Relaxed structures from a DFT study of these cases:
- an O vacancy with added H near the interface of amorphous Al2O3 on amorphous In3GaZn2O8
- an O vacancy near the interface of amorphous Al2O3 on amorphous In3GaZn2O8

They can include metastable forms and reference structures, such as a clean host or a free molecule. Learned potentials proposed many of the starting structures, and made any amorphous part.

A periodic cell (Al52Ga10HIn30O157Zn20, net moment 1 μB), relaxed in r2SCAN:
270
Lattice="11 0 0 0 11 0 0 0 26.1985" pbc="T T T"
O 7.552 9.488 0.226
O 0.346 10.076 0.196
In 8.234 3.54 0.401
In 2.556 3.749 0.634
O 5.541 7.169 0.602
Zn 3.614 0.341 0.776
Zn 6.974 0.254 0.821
O 9.227 5.205 0.988
Ga 5.726 5.278 1.037
O 5.978 3.2 1.138
In 3.47 7.464 1.103
In 9.407 9.125 1.065
O 1.321 7.742 1.152
O 3.849 5.227 1.406
In 0.094 6.037 1.415
Zn 0.045 2.437 1.621
O 9.178 2.255 1.701
O 3.27 9.677 1.731
O 3.281 2.044 1.901
Zn 1.335 9.728 1.958
O 1.036 3.993 2.262
O 5.841 0.124 2.406
O 9.44 7.511 2.387
O 8.837 10.547 2.541
O 0.851 0.804 2.552
O 6.52 5.636 2.736
Zn 8.449 5.757 2.694
In 5.32 2.129 2.775
O 3.933 7.263 3.17
Zn 4.098 5.187 3.411
Ga 10.305 0.114 3.494
Ga 2.326 1.555 3.464
Zn 8.854 2.746 3.525
O 0.553 6.522 3.607
O 0.221 9.457 3.617
In 4.261 9.463 3.575
O 7.147 1.981 3.925
O 9.423 4.526 3.992
Ga 10.178 7.749 4.102
In 7.24 10.717 4.127
O 4.681 3.521 4.189
O 6.136 8.939 4.198
O 3.531 0.381 4.265
In 0.623 4.445 4.311
Zn 2.296 7.127 4.287
In 6.374 6.896 4.548
O 10.037 1.526 4.597
O 2.63 5.293 4.815
O 1.75 2.585 4.885
O 8.513 7.141 4.978
O 2.913 8.728 5.214
Zn 1.148 9.51 5.366
O 8.825 10.188 5.54
In 6.281 2.893 5.604
O 6.811 5.01 5.668
O 10.819 8.114 5.888
Zn 4.279 0.515 6.039
O 6.315 0.513 5.974
In 8.924 5.028 6.029
In 3.112 3.895 6.189
O 0.071 4.849 6.308
O 5.121 6.95 6.258
In 9.123 1.063 6.45
Zn 1.143 1.588 6.505
O 4.489 2.385 6.619
O 8.115 2.976 6.715
In 8.835 8.435 6.798
O 1.185 10.659 6.866
Zn 0.348 6.579 7.06
In 3.828 8.258 7.117
Zn 5.815 5.494 7.297
O 10.59 1.927 7.546
O 9.315 6.474 7.624
O 4.264 10.316 7.621
O 2.084 2.845 7.737
O 1.724 7.765 7.894
O 7.122 8.783 7.939
In 6.386 10.789 7.993
O 4.127 4.718 8.06
Ga 0.878 9.483 8.218
O 8.299 0.602 8.374
In 3.958 2.542 8.7
In 7.726 2.802 8.791
O 10.123 9.2 8.825
O 6.785 4.841 8.909
O 5.902 1.714 8.953
In 0.364 3.027 9.073
Zn 8.562 5.686 9.207
O 4.32 8.01 9.219
O 9.428 3.946 9.632
Zn 2.193 7.499 9.841
In 6.498 8.126 9.813
In 3.879 10.119 9.831
O 1.753 9.665 9.851
O 3.19 1.107 10.026
In 4.74 5.247 10.017
In 9.246 0.101 10.138
O 6.014 10.15 10.26
O 10.798 1.396 10.432
O 1.755 3.758 10.437
O 8.45 7.24 10.428
Ga 10.113 8.086 10.372
Zn 1.424 0.444 10.684
O 4.571 3.293 10.729
O 0.453 6.893 10.681
O 7.948 1.78 10.879
Zn 5.944 1.81 10.957
O 3.134 6.303 11.067
O 5.967 6.503 11.148
Ga 2.943 2.75 11.57
In 9.136 3.256 11.65
O 9.852 9.56 11.565
In 1.383 5.284 11.894
O 3.706 9.493 11.956
Zn 7.764 6.535 12.201
O 2.066 1.281 12.346
In 4.451 7.457 12.293
Zn 5.603 10.303 12.392
O 10.845 3.688 12.573
O 5.386 1.155 12.662
O 7.989 4.669 12.7
O 6.212 8.541 12.767
O 2.873 4.054 12.9
Ga 9.948 8.952 13.321
H 10.267 1.165 13.586
O 8.682 7.62 13.564
Ga 0.889 1.426 13.699
In 2.512 9.467 13.655
O 0.65 8.392 13.758
O 0.746 5.66 13.946
O 3.378 7.507 14
Ga 6.07 1.753 14.249
O 5.766 3.648 14.275
Al 7.528 4.12 14.322
Al 10.953 4.151 14.255
O 7.903 2.306 14.367
Zn 3.959 4.304 14.375
In 7.125 8.641 14.614
O 1.414 10.933 14.624
O 6.495 10.65 14.732
O 0.964 2.844 14.84
Al 0.761 7.069 14.93
O 9.47 9.941 14.86
O 9.492 4.391 15.238
In 9.217 1.018 15.379
O 7.295 5.606 15.395
O 3.13 9.35 15.739
Al 3.67 7.599 15.831
O 4.099 5.727 15.857
O 10.232 7.229 15.873
O 5.656 7.672 15.938
O 5.355 1.562 16.035
Al 8.964 5.973 16.002
O 1.953 6.83 16.172
O 3.062 3.495 16.312
Al 9.809 8.933 16.334
Al 1.897 10.486 16.309
Al 6.226 0.069 16.42
Al 5.79 5.845 16.411
Al 1.297 2.623 16.612
O 8.109 8.451 16.626
Al 2.436 5.169 16.687
O 10.446 2.03 16.784
O 7.919 0.349 16.918
O 2.125 1.108 16.908
Al 4.59 2.852 17.001
O 0.686 4.329 17.026
O 0.328 9.703 16.95
Al 9.813 3.634 17.321
O 5.742 4.192 17.276
O 5.53 9.809 17.414
Al 6.571 8.253 17.506
O 8.912 5.211 17.608
O 8.066 2.903 17.784
O 3.869 7.716 17.858
O 6.636 6.419 17.977
Al 7.285 4.466 18.132
O 2.62 10.227 18.236
Al 4.109 9.367 18.349
Al 7.94 1.279 18.414
O 2.575 5.302 18.444
O 4.21 2.039 18.498
Al 2.56 1.117 18.741
Al 0.856 9.629 18.693
O 1.457 2.595 18.755
Al 2.715 6.958 18.957
O 10.227 3.524 19.148
Al 1.115 4.396 19.074
O 6.468 0.636 19.166
O 1.337 8.005 19.166
O 6.845 8.56 19.259
O 10.164 9.125 19.286
O 9.339 0.931 19.425
O 0.06 5.785 19.447
O 0.816 0.242 19.534
Al 10.9 1.883 19.507
Al 7.22 6.83 19.713
O 7.503 4.753 19.884
Al 9.447 5.061 19.923
Al 10.666 7.463 19.916
Al 5.069 1.564 20.001
O 8.931 6.833 20.039
O 4.535 9.369 20.14
Al 6.375 10.01 20.299
Al 9.473 10.379 20.281
O 3.336 0.893 20.436
O 3.43 6.802 20.558
O 1.839 4.331 20.891
O 5.928 6.412 20.873
O 5.918 2.85 20.981
O 7.963 10.242 21.08
O 0.452 1.936 21.247
Al 6.133 4.655 21.321
Al 4.825 7.783 21.311
O 5.562 0.379 21.389
Al 0.961 0.225 21.459
O 2.056 9.833 21.53
Al 3.781 10.477 21.499
O 9.837 4.657 21.613
Al 2.937 5.515 21.644
O 0.136 7.458 21.631
O 10.416 10.44 21.74
O 6.167 8.804 21.972
Al 1.365 3.123 22.086
O 4.357 4.592 22.198
Al 6.508 1.688 22.319
Al 1.685 8.18 22.39
Al 0.096 5.779 22.518
O 3.614 8.316 22.58
O 8.168 2.305 22.688
Al 7.542 9.599 22.669
O 7.175 4.872 22.825
O 1.878 6.326 22.799
O 2.754 2.439 23.001
Al 8.813 4.116 22.962
O 0.625 4.069 23.329
O 3.966 10.931 23.3
O 1.014 0.448 23.422
Al 10.441 10.024 23.434
Al 4.135 3.421 23.511
O 8.969 8.922 23.474
O 7.005 0.101 23.565
O 5.575 2.402 23.686
O 9.793 5.901 23.757
Al 2.644 0.888 23.883
O 0.734 8.832 23.859
O 4.978 6.451 24.044
Al 6.525 5.776 24.225
Al 4.115 7.917 24.211
Al 8.554 1.546 24.27
Al 9.219 7.393 24.416
Al 5.394 10.809 24.358
O 9.829 0.346 24.569
O 9.33 3.373 24.594
O 7.522 7.131 24.834
O 5.355 9.104 24.817
Al 0.056 3.867 24.964
O 3.99 3.401 25.291
O 2.788 8.044 25.341
Al 0.526 0.621 25.367
O 2.341 0.632 25.558
O 7.449 1.798 25.649
Al 5.667 2.588 25.587
O 6.563 4.62 25.564
Al 0.997 8.416 25.621
O 5.171 0.775 25.829
O 10.242 7.778 25.79
Al 6.521 8.224 25.828
O 0.45 2.348 25.857
O 1.004 4.973 25.958

A periodic cell (Al52Ga10HIn30O157Zn20, charge +1), relaxed in r2SCAN:
270
Lattice="11 0 0 0 11 0 0 0 26.1985" pbc="T T T"
O 7.558 9.486 0.232
O 0.347 10.075 0.206
In 8.249 3.537 0.393
In 2.558 3.752 0.63
O 5.548 7.161 0.601
Zn 6.975 0.249 0.829
Zn 3.615 0.343 0.778
O 9.227 5.205 0.992
Ga 5.73 5.272 1.038
O 5.984 3.204 1.146
In 3.482 7.463 1.106
In 9.416 9.133 1.059
O 1.336 7.745 1.162
O 3.853 5.226 1.412
In 0.091 6.049 1.395
Zn 0.051 2.444 1.619
O 9.186 2.254 1.704
O 3.272 9.681 1.737
O 3.283 2.045 1.906
Zn 1.338 9.73 1.964
O 1.042 3.997 2.261
O 5.841 0.119 2.42
O 9.438 7.517 2.377
O 8.834 10.549 2.548
O 0.855 0.812 2.561
O 6.52 5.642 2.741
Zn 8.449 5.761 2.692
In 5.319 2.129 2.772
O 3.948 7.268 3.175
Zn 4.091 5.183 3.412
Ga 10.304 0.127 3.49
Ga 2.328 1.564 3.471
Zn 8.851 2.746 3.523
O 0.548 6.529 3.597
O 0.216 9.467 3.615
In 4.264 9.476 3.572
O 7.143 1.984 3.925
O 9.42 4.525 3.989
Ga 10.174 7.757 4.088
In 7.243 10.726 4.135
O 4.673 3.518 4.191
O 6.125 8.958 4.239
O 3.538 0.392 4.271
In 0.617 4.456 4.3
Zn 2.29 7.132 4.26
In 6.366 6.905 4.535
O 10.023 1.525 4.608
O 2.623 5.299 4.812
O 1.739 2.59 4.89
O 8.504 7.148 4.962
O 2.886 8.737 5.196
Zn 1.128 9.525 5.374
In 6.271 2.898 5.599
O 8.819 10.202 5.553
O 6.812 5.014 5.656
O 10.805 8.124 5.872
Zn 4.296 0.51 6.04
O 6.339 0.542 5.997
In 8.919 5.033 6.018
In 3.092 3.893 6.182
O 5.085 6.919 6.219
O 0.065 4.872 6.293
In 9.108 1.071 6.467
Zn 1.111 1.617 6.518
O 4.475 2.385 6.614
O 8.091 2.983 6.718
In 8.834 8.443 6.784
O 1.132 10.685 6.869
Zn 0.34 6.597 7.043
In 3.808 8.242 7.074
Zn 5.801 5.486 7.274
O 10.55 2.021 7.522
O 9.302 6.484 7.608
O 4.289 10.276 7.58
O 2.063 2.867 7.751
O 1.695 7.791 7.88
O 7.101 8.773 7.885
O 4.103 4.721 8.028
In 6.395 10.788 8.005
Ga 0.845 9.514 8.229
O 8.305 0.608 8.413
In 3.944 2.526 8.687
In 7.71 2.825 8.787
O 10.09 9.2 8.796
O 6.758 4.86 8.889
O 5.901 1.726 8.962
In 0.346 3.046 9.092
O 4.322 7.954 9.145
Zn 8.523 5.718 9.177
O 9.403 3.995 9.624
In 6.452 8.08 9.73
Zn 2.068 7.55 9.845
In 3.879 10.049 9.798
O 3.224 1.005 9.882
O 1.729 9.642 9.863
In 4.609 5.31 9.971
In 9.25 0.192 10.199
O 6.025 10.097 10.228
O 10.884 1.371 10.372
O 1.688 3.88 10.445
O 8.365 7.256 10.412
Ga 10.009 8.13 10.358
Zn 1.528 0.488 10.705
O 4.501 3.333 10.7
O 0.333 6.928 10.682
Zn 5.886 1.814 10.943
O 7.938 1.878 10.874
O 3.029 6.377 11.036
O 5.859 6.52 11.101
O 9.754 9.591 11.543
Ga 2.896 2.971 11.615
In 8.981 3.475 11.645
In 1.266 5.387 11.904
O 3.727 9.489 11.937
Zn 7.628 6.709 12.239
O 2.188 1.438 12.293
In 4.375 7.459 12.303
Zn 5.625 10.227 12.348
O 5.463 1.089 12.631
O 10.734 3.675 12.575
O 7.86 4.811 12.736
O 6.212 8.443 12.805
H 10.421 1.719 12.898
O 2.857 4.272 12.907
Ga 9.955 9.058 13.329
O 10.455 0.931 13.472
O 8.712 7.696 13.556
In 2.486 9.618 13.691
O 0.644 8.452 13.795
Ga 1.364 1.073 13.885
O 0.685 5.635 13.958
O 3.321 7.59 14.008
Ga 6.082 1.699 14.236
O 7.888 2.35 14.341
O 5.687 3.599 14.252
Al 0.018 4.038 14.265
Al 7.4 4.123 14.298
Zn 3.916 4.3 14.421
In 7.157 8.648 14.645
O 6.509 10.643 14.73
O 1.06 2.697 14.795
Al 0.76 7.069 14.916
O 9.518 9.947 14.928
In 9.249 1.051 15.326
O 9.607 4.317 15.333
O 7.328 5.557 15.424
Al 3.676 7.59 15.818
O 3.167 9.369 15.753
O 4.115 5.737 15.864
O 10.238 7.211 15.887
O 5.68 7.663 15.945
O 5.372 1.541 16.03
Al 9.022 5.903 16.007
O 1.959 6.826 16.16
O 3.097 3.484 16.306
Al 6.257 0.061 16.427
Al 5.807 5.846 16.433
Al 9.833 8.912 16.359
Al 1.323 2.591 16.602
Al 2.024 10.362 16.553
Al 2.442 5.163 16.694
O 8.127 8.477 16.656
O 2.151 1.05 16.824
O 10.488 2.006 16.786
O 7.946 0.369 16.892
Al 4.624 2.838 16.995
O 0.742 4.308 16.998
O 0.398 9.666 16.974
Al 9.838 3.62 17.277
O 5.763 4.183 17.278
O 5.556 9.799 17.423
Al 6.602 8.245 17.521
O 8.941 5.201 17.637
O 8.095 2.895 17.783
O 3.872 7.714 17.864
O 6.653 6.414 17.988
Al 7.311 4.45 18.135
O 2.676 10.212 18.281
Al 7.968 1.268 18.402
O 2.594 5.293 18.448
Al 4.175 9.336 18.4
O 4.234 2.009 18.487
O 1.493 2.563 18.706
Al 2.599 1.116 18.769
Al 0.844 9.603 18.762
Al 2.734 6.944 18.973
O 10.277 3.512 19.124
Al 1.134 4.377 19.068
O 6.5 0.622 19.172
O 1.355 7.993 19.195
O 6.855 8.548 19.279
O 10.168 9.112 19.302
O 9.364 0.91 19.419
O 0.086 5.773 19.447
O 0.852 0.234 19.525
Al 10.921 1.864 19.48
Al 7.236 6.813 19.724
O 7.518 4.738 19.886
Al 9.467 5.042 19.903
Al 10.673 7.438 19.933
Al 5.103 1.548 20.002
O 8.948 6.816 20.039
O 4.56 9.355 20.172
Al 6.397 9.996 20.327
Al 9.474 10.372 20.297
O 3.368 0.884 20.443
O 3.456 6.79 20.568
O 1.865 4.307 20.877
O 5.95 6.4 20.887
O 5.933 2.838 20.983
O 7.978 10.233 21.108
O 0.477 1.929 21.222
Al 6.151 4.641 21.325
Al 4.848 7.761 21.344
O 5.584 0.367 21.4
Al 0.974 0.224 21.474
O 2.068 9.829 21.526
Al 3.798 10.465 21.519
O 9.85 4.646 21.604
Al 2.953 5.496 21.642
O 0.14 7.454 21.644
O 10.434 10.432 21.742
O 6.185 8.791 21.998
Al 1.378 3.112 22.08
O 4.373 4.58 22.203
Al 6.521 1.682 22.324
Al 1.697 8.17 22.396
Al 0.105 5.768 22.517
O 3.622 8.32 22.589
O 8.182 2.292 22.689
Al 7.557 9.588 22.697
O 7.191 4.857 22.83
O 1.889 6.312 22.79
O 2.765 2.431 23.002
Al 8.828 4.099 22.955
O 0.635 4.057 23.322
O 3.979 10.929 23.312
O 1.024 0.451 23.418
Al 10.455 10.016 23.439
Al 4.146 3.41 23.513
O 8.989 8.913 23.49
O 7.024 0.096 23.587
O 5.586 2.392 23.694
O 9.81 5.886 23.762
Al 2.653 0.885 23.889
O 0.753 8.831 23.866
O 5.001 6.46 24.026
Al 6.54 5.77 24.223
Al 4.13 7.918 24.218
Al 8.555 1.528 24.274
Al 9.237 7.378 24.424
Al 5.407 10.811 24.372
O 9.841 0.339 24.573
O 9.34 3.363 24.595
O 7.538 7.121 24.843
O 5.366 9.105 24.829
Al 0.064 3.865 24.957
O 3.996 3.396 25.294
O 2.801 8.036 25.348
Al 0.53 0.621 25.372
O 2.343 0.62 25.561
Al 5.677 2.591 25.593
O 6.566 4.613 25.565
Al 1.013 8.413 25.627
O 7.457 1.794 25.659
O 5.179 0.776 25.844
O 10.263 7.764 25.799
Al 6.534 8.216 25.831
O 0.466 2.35 25.859
O 1.008 4.974 25.954

A periodic cell (Al52Ga10HIn30O157Zn20, charge +1), relaxed in r2SCAN:
270
Lattice="11 0 0 0 11 0 0 0 26.1985" pbc="T T T"
O 7.555 9.46 0.246
O 0.383 10.135 0.21
In 8.301 3.514 0.325
In 2.543 3.759 0.589
O 5.577 7.125 0.595
Zn 6.924 0.206 0.84
Zn 3.582 0.362 0.766
Ga 5.739 5.236 1.044
O 9.267 5.193 0.978
O 5.974 3.187 1.144
In 3.512 7.464 1.111
In 9.418 9.165 1.101
O 1.368 7.779 1.186
O 3.856 5.219 1.408
In 0.115 6.083 1.419
Zn 0.049 2.505 1.585
O 9.187 2.266 1.707
O 3.285 9.704 1.742
O 3.284 2.065 1.893
Zn 1.348 9.753 1.965
O 1.051 4.027 2.277
O 5.832 0.107 2.449
O 9.434 7.519 2.406
O 0.857 0.853 2.548
O 8.827 10.567 2.572
Zn 8.448 5.756 2.654
In 5.311 2.122 2.77
O 6.525 5.628 2.753
O 3.978 7.278 3.186
Zn 4.074 5.178 3.396
Ga 10.32 0.17 3.463
Ga 2.331 1.599 3.453
Zn 8.851 2.766 3.518
O 0.569 6.563 3.627
O 0.21 9.496 3.617
In 4.28 9.515 3.573
O 7.141 1.991 3.919
O 9.419 4.547 3.99
Ga 10.169 7.77 4.112
O 4.661 3.517 4.189
In 7.249 10.738 4.16
O 3.547 0.438 4.277
In 0.624 4.482 4.308
Zn 2.326 7.157 4.286
O 6.132 8.972 4.252
In 6.347 6.92 4.54
O 10.011 1.53 4.613
O 2.644 5.319 4.832
O 1.747 2.617 4.878
O 8.494 7.167 4.998
O 2.919 8.773 5.21
Zn 1.139 9.525 5.358
In 6.275 2.943 5.567
O 8.789 10.201 5.611
O 6.78 5.054 5.683
O 10.803 8.144 5.891
O 6.334 0.559 6.014
In 8.914 5.081 6.001
Zn 4.294 0.574 6.05
In 3.109 3.899 6.185
O 0.07 4.884 6.307
O 5.113 7.022 6.286
In 9.101 1.074 6.473
Zn 1.13 1.589 6.455
O 4.526 2.441 6.657
O 8.115 3.007 6.658
In 8.818 8.446 6.825
O 1.184 10.678 6.857
Zn 0.358 6.614 7.046
In 3.826 8.346 7.129
Zn 5.747 5.532 7.295
O 10.592 1.959 7.499
O 9.312 6.488 7.624
O 2.092 2.817 7.712
O 4.247 10.401 7.651
O 1.724 7.816 7.885
O 7.121 8.825 7.991
In 6.38 10.822 8.026
O 4.079 4.754 8.085
Ga 0.865 9.525 8.22
O 8.281 0.707 8.461
In 3.927 2.561 8.732
In 7.653 2.87 8.692
O 10.107 9.22 8.793
O 6.746 4.855 8.876
O 5.9 1.763 8.997
In 0.371 3.022 9.029
Zn 8.504 5.708 9.172
O 4.281 8.11 9.245
O 9.355 3.915 9.534
Zn 2.196 7.538 9.827
In 6.46 8.207 9.869
O 1.725 9.715 9.864
In 3.863 10.181 9.906
In 4.697 5.215 10.048
O 3.122 1.152 10.097
In 9.152 0.116 10.243
O 6.009 10.246 10.241
Ga 10.096 8.086 10.315
O 10.707 1.445 10.411
O 1.755 3.754 10.391
O 8.422 7.263 10.372
O 0.441 6.903 10.624
Zn 1.321 0.446 10.735
O 4.547 3.272 10.748
Zn 5.936 1.749 10.979
O 3.12 6.335 11.06
O 5.933 6.513 11.081
O 7.932 1.616 11.269
In 9.2 3.232 11.519
O 9.826 9.531 11.54
Ga 2.879 2.689 11.585
In 1.388 5.295 11.859
O 3.728 9.515 12.008
Zn 7.743 6.503 12.107
In 4.459 7.47 12.289
O 1.862 1.3 12.388
O 10.848 3.792 12.458
O 7.878 4.597 12.478
O 5.191 1.181 12.67
O 6.272 8.501 12.684
Zn 5.56 10.298 12.703
O 2.879 4.056 12.855
H 7.882 1.865 13.2
Ga 9.944 8.854 13.282
O 8.707 7.484 13.489
O 0.66 8.327 13.707
In 2.488 9.444 13.673
Ga 0.646 1.337 13.769
O 0.804 5.612 13.956
O 3.399 7.48 14.003
O 7.71 2.228 14.1
Ga 5.756 1.96 14.192
O 5.718 3.803 14.248
Al 10.937 4.124 14.168
Al 7.516 4.228 14.162
Zn 3.853 4.455 14.364
In 7.177 8.512 14.591
O 6.349 10.456 14.63
O 1.397 10.891 14.644
O 0.938 2.85 14.823
O 9.402 9.767 14.812
O 9.344 4.39 14.911
Al 0.769 7.031 14.916
In 9.408 0.952 15.254
O 7.263 5.668 15.291
O 3.13 9.335 15.74
O 10.222 7.157 15.83
Al 3.673 7.593 15.849
O 5.296 1.552 15.949
O 4.081 5.725 15.886
Al 8.965 5.888 15.88
O 5.651 7.653 15.938
O 1.943 6.832 16.18
Al 6.206 0.029 16.273
O 3.032 3.499 16.316
Al 9.804 8.854 16.318
Al 1.892 10.466 16.327
Al 5.796 5.827 16.388
Al 1.262 2.619 16.598
O 8.107 8.428 16.642
O 7.891 0.416 16.737
Al 2.386 5.164 16.713
O 2.101 1.103 16.912
O 10.463 2.023 16.886
O 0.308 9.657 16.947
Al 4.563 2.85 16.983
O 0.651 4.32 17.061
O 5.768 4.154 17.218
O 5.544 9.824 17.382
Al 9.806 3.558 17.488
O 8.896 5.117 17.464
Al 6.564 8.241 17.493
O 8.062 2.859 17.858
O 3.888 7.717 17.861
O 6.65 6.377 17.962
Al 7.292 4.438 18.119
O 2.616 10.204 18.218
Al 7.949 1.192 18.337
Al 4.13 9.376 18.338
O 4.231 2 18.463
O 2.567 5.299 18.461
Al 2.558 1.101 18.736
Al 0.85 9.592 18.694
O 1.462 2.583 18.797
Al 2.742 6.954 18.966
Al 1.133 4.378 19.123
O 6.501 0.572 19.166
O 1.346 7.973 19.178
O 6.845 8.529 19.247
O 10.206 3.497 19.264
O 10.177 9.082 19.311
O 9.344 0.858 19.379
O 0.829 0.208 19.545
Al 10.903 1.835 19.508
O 0.045 5.741 19.504
Al 7.233 6.802 19.696
O 7.53 4.736 19.877
Al 10.683 7.432 19.949
Al 5.093 1.514 19.959
Al 9.448 5.04 20.052
O 8.936 6.81 20.073
O 4.553 9.351 20.138
Al 6.398 9.973 20.304
Al 9.483 10.341 20.291
O 3.376 0.853 20.407
O 3.46 6.781 20.559
O 5.92 2.828 20.941
O 1.863 4.313 20.903
O 5.946 6.386 20.864
O 7.981 10.195 21.101
O 0.453 1.909 21.258
Al 6.125 4.637 21.308
Al 4.846 7.759 21.308
O 5.583 0.349 21.401
Al 0.96 0.2 21.467
Al 3.794 10.446 21.504
Al 2.968 5.495 21.648
O 2.069 9.823 21.55
O 0.169 7.423 21.661
O 9.797 4.672 21.75
O 10.422 10.411 21.755
O 6.19 8.764 21.972
Al 1.393 3.089 22.088
O 4.382 4.559 22.193
Al 6.463 1.683 22.268
Al 1.717 8.162 22.412
Al 0.173 5.765 22.589
O 3.649 8.316 22.58
O 8.149 2.161 22.685
Al 7.582 9.512 22.676
O 7.176 4.788 22.816
O 1.954 6.328 22.816
Al 8.735 3.888 22.922
O 2.791 2.387 22.966
O 0.716 4.066 23.328
O 3.977 10.901 23.319
O 1.007 0.43 23.44
Al 4.147 3.385 23.502
O 9.018 8.871 23.492
Al 10.484 9.999 23.455
O 7.05 0.006 23.631
O 5.589 2.356 23.679
Al 2.646 0.865 23.881
O 0.773 8.814 23.886
O 10.124 5.944 24
O 5.035 6.433 24.024
Al 8.39 1.264 24.245
Al 6.568 5.729 24.221
Al 4.143 7.882 24.208
Al 5.396 10.761 24.379
Al 9.312 7.378 24.488
O 9.82 0.299 24.585
O 9.303 3.461 24.565
O 7.592 7.072 24.834
O 5.391 9.059 24.82
Al 10.992 4.079 24.919
O 4.01 3.391 25.277
Al 0.503 0.707 25.367
O 2.83 8.048 25.358
O 2.327 0.73 25.565
Al 5.677 2.578 25.596
O 6.578 4.572 25.56
O 7.444 1.754 25.662
Al 1.038 8.451 25.654
O 5.173 0.746 25.841
O 0.406 2.457 25.824
Al 6.565 8.171 25.817
O 10.271 7.845 25.88
O 1.051 5.045 25.979
